Relaxed surfaces of Zr2InN (P63/mmc)

Miller indices refer to the conventional cell with roughly a = 3.3 Å, c = 14.9 Å. A slab's termination, or an adsorbate's site, needn't be the most stable one. Unless it was free, the lattice is the bulk crystal's, which may come from another functional.

A (0001) slab with CO added as an adsorbate (CIn8N8OZr16), relaxed in RPBE with the first 16 atoms held:
34
Lattice="6.6354 0 0 -3.3177 5.7465 0 0 0 27.5793" pbc="T T F"
In 1.659 0.958 6.194
In 4.977 0.958 6.194
In 0 3.831 6.194
In 3.318 3.831 6.194
Zr 0 1.915 8.763
Zr 3.318 1.915 8.763
Zr -1.659 4.789 8.763
Zr 1.659 4.789 8.763
N 0 0 10.025
N 3.318 0 10.025
N -1.659 2.873 10.025
N 1.659 2.873 10.025
Zr 1.659 0.958 11.28
Zr 4.977 0.958 11.28
Zr 0 3.831 11.28
Zr 3.318 3.831 11.28
In -0.013 1.922 13.793
In 3.313 1.913 13.791
In -1.66 4.775 13.793
In 1.666 4.793 13.798
Zr 1.64 0.947 16.266
Zr 4.964 0.967 16.325
Zr 0.001 3.832 16.319
Zr 3.319 3.816 16.325
N -1.65 2.878 17.528
N 0.011 0.007 17.555
N 1.647 2.857 17.551
N -0.02 5.744 17.551
Zr 0.026 1.914 18.84
Zr -1.647 4.812 18.84
Zr 1.706 4.816 18.788
Zr 3.187 1.84 18.906
C 1.701 0.982 20.138
O 0.569 0.328 20.469

A (0001) slab with CO added as an adsorbate (CIn8N8OZr16), relaxed in RPBE with the first 16 atoms held:
34
Lattice="6.6354 0 0 -3.3177 5.7465 0 0 0 27.5793" pbc="T T F"
In 1.659 0.958 6.194
In 4.977 0.958 6.194
In 0 3.831 6.194
In 3.318 3.831 6.194
Zr 0 1.915 8.763
Zr 3.318 1.915 8.763
Zr -1.659 4.789 8.763
Zr 1.659 4.789 8.763
N 0 0 10.025
N 3.318 0 10.025
N -1.659 2.873 10.025
N 1.659 2.873 10.025
Zr 1.659 0.958 11.28
Zr 4.977 0.958 11.28
Zr 0 3.831 11.28
Zr 3.318 3.831 11.28
In 0 1.927 13.794
In 3.318 1.924 13.775
In -1.645 4.787 13.801
In 1.645 4.787 13.801
Zr 1.683 0.973 16.309
Zr 4.952 0.973 16.309
Zr 3.318 3.837 16.306
Zr 0 3.821 16.367
N 3.318 5.744 17.402
N 3.318 0.037 17.57
N 1.664 2.86 17.575
N 4.971 2.86 17.575
Zr 3.318 1.968 18.776
Zr -1.663 4.817 18.812
Zr 1.663 4.817 18.812
Zr 0 1.719 18.942
C 3.318 5.717 20.167
O 3.318 4.346 20.338
